Relaxed point defects in La2MgSi2 (P4/mbm)

Each is one defect in a periodic cell, named by the atoms that it adds and removes. Nearby atoms may have rearranged, and its site needn't be the most stable one. Unless it was free, the lattice is the bulk crystal's, which may come from another functional.

One La vacancy (La23Mg12Si24), relaxed in r2SCAN:
59
Lattice="7.532 7.532 0 -7.532 7.532 0 0 0 13.4968" pbc="T T T"
Si -4.611 6.687 0.015
Si -2.918 8.38 0.023
Si 0.859 10.458 0.015
Si -0.84 12.157 0.015
Mg 3.669 3.827 0.051
Mg 0.061 7.435 0.051
La -1.278 2.488 2.249
La -2.377 6.165 2.249
La 5.068 6.183 2.249
La 2.417 8.834 2.249
La -5.133 8.921 2.249
La -1.366 9.932 2.249
La 1.362 12.66 2.249
Mg 3.669 3.827 4.448
Mg 0.061 7.435 4.448
Mg -0.016 0.022 4.501
Si 0.821 2.889 4.536
Mg -3.744 3.75 4.501
Si -0.877 4.587 4.536
Si -4.611 6.687 4.484
Si 2.932 6.698 4.528
Si -2.918 8.38 4.476
Si 4.63 8.396 4.509
Si 0.859 10.458 4.483
Si -0.84 12.157 4.483
La 1.356 5.122 6.727
La -2.398 6.181 6.733
La 5.118 6.169 6.74
La -5.117 8.9 6.733
La 2.403 8.884 6.74
La -1.358 9.94 6.717
La 1.357 12.655 6.743
La -1.357 2.409 6.767
Si 0.863 2.927 8.998
Si -0.839 4.629 8.998
Si -4.61 6.688 8.998
Si 2.912 6.678 8.998
Mg -0.001 7.536 8.998
Si -2.91 8.388 8.998
Si 4.606 8.372 8.998
Si 0.835 10.438 8.998
Mg -3.762 11.297 8.998
Mg 3.757 11.303 8.998
Si -0.86 12.133 8.998
Mg 0.005 15.055 8.998
La -1.357 2.409 11.229
La 1.356 5.122 11.269
La -2.398 6.181 11.263
La 5.118 6.169 11.256
La -5.117 8.9 11.263
La 2.403 8.884 11.256
La -1.358 9.94 11.279
La 1.357 12.655 11.253
Mg -0.016 0.022 13.495
Si 0.821 2.889 13.46
Mg -3.744 3.75 13.495
Si -0.877 4.587 13.46
Si 2.932 6.698 13.467
Si 4.63 8.396 13.487

One Mg vacancy (La24Mg11Si24), relaxed in r2SCAN:
59
Lattice="7.532 7.532 0 -7.532 7.532 0 0 0 13.4968" pbc="T T T"
Si 0.921 3.027 0
Mg -3.766 3.766 0
Mg 3.766 3.766 0
Si -0.826 4.645 0
Si -4.505 6.611 0
Si 2.887 6.706 0
Mg 0 7.532 0
Si -2.887 8.358 0
Si 4.505 8.453 0
Si 0.826 10.419 0
Si -0.921 12.036 0
La -1.322 2.38 2.188
La 5.152 6.21 2.188
La -5.152 8.854 2.188
La 1.322 12.684 2.188
La 1.368 5.14 2.262
La -2.392 6.164 2.262
La 2.392 8.9 2.262
La -1.368 9.924 2.262
Mg 0 0 4.536
Si 0.853 2.901 4.485
Mg -3.766 3.766 4.473
Mg 3.766 3.766 4.473
Si -0.848 4.595 4.493
Si -4.631 6.679 4.485
Si 2.937 6.684 4.493
Mg 0 7.532 4.511
Si -2.937 8.38 4.493
Si 4.631 8.385 4.485
Si 0.848 10.469 4.493
Si -0.853 12.163 4.485
La -1.357 2.414 6.748
La 1.365 5.115 6.748
La -2.417 6.167 6.748
La 5.118 6.175 6.748
La -5.118 8.889 6.748
La 2.417 8.897 6.748
La -1.365 9.949 6.748
La 1.357 12.65 6.748
Mg 0 0 8.961
Si 0.853 2.901 9.012
Mg -3.766 3.766 9.024
Mg 3.766 3.766 9.024
Si -0.848 4.595 9.004
Si -4.631 6.679 9.012
Si 2.937 6.684 9.004
Mg 0 7.532 8.986
Si -2.937 8.38 9.004
Si 4.631 8.385 9.012
Si 0.848 10.469 9.004
Si -0.853 12.163 9.012
La 1.368 5.14 11.235
La -2.392 6.164 11.235
La 2.392 8.9 11.235
La -1.368 9.924 11.235
La -1.322 2.38 11.309
La 5.152 6.21 11.309
La -5.152 8.854 11.309
La 1.322 12.684 11.309

One Si vacancy (La24Mg12Si23), relaxed in r2SCAN:
59
Lattice="7.532 7.532 0 -7.532 7.532 0 0 0 13.4968" pbc="T T T"
Mg -0.017 0.016 0
Si 0.865 2.942 0
Mg -3.75 3.749 0
Si -0.824 4.631 0
Si -4.616 6.682 0
Mg -0.178 7.575 0
Si -2.916 8.382 0
Si 4.599 8.365 0
Si 0.846 10.445 0
Mg -3.723 11.12 0
Si -0.853 12.144 0
La -1.36 2.406 2.248
La 5.141 6.186 2.247
La 2.42 8.907 2.247
La 1.358 12.656 2.248
La 1.335 5.101 2.277
La -2.419 6.168 2.262
La -5.13 8.879 2.262
La -1.349 9.949 2.272
Si 2.915 6.681 4.449
Si 0.858 2.931 4.496
Mg 3.761 3.771 4.509
Si -0.835 4.624 4.496
Si -4.616 6.682 4.501
Mg 0.005 7.527 4.509
Mg 7.528 7.528 4.502
Si -2.918 8.38 4.5
Si 4.614 8.38 4.492
Si 0.862 10.455 4.494
Mg 3.762 11.294 4.502
Si -0.843 12.16 4.494
La -1.356 2.41 6.748
La 1.363 5.129 6.748
La -2.408 6.174 6.748
La 5.117 6.177 6.748
La -5.124 8.89 6.748
La 2.411 8.883 6.748
La -1.355 9.943 6.748
La 1.357 12.655 6.748
Si 0.858 2.931 9.001
Mg 3.761 3.771 8.988
Si -0.835 4.624 9.001
Si -4.616 6.682 8.995
Si 2.915 6.681 9.048
Mg 0.005 7.527 8.988
Mg 7.528 7.528 8.995
Si -2.918 8.38 8.997
Si 4.614 8.38 9.005
Si 0.862 10.455 9.003
Mg 3.762 11.294 8.995
Si -0.843 12.16 9.003
La -1.36 2.406 11.249
La 1.335 5.101 11.22
La -2.419 6.168 11.235
La 5.141 6.186 11.249
La -5.13 8.879 11.235
La 2.42 8.907 11.249
La -1.349 9.949 11.225
La 1.358 12.656 11.249
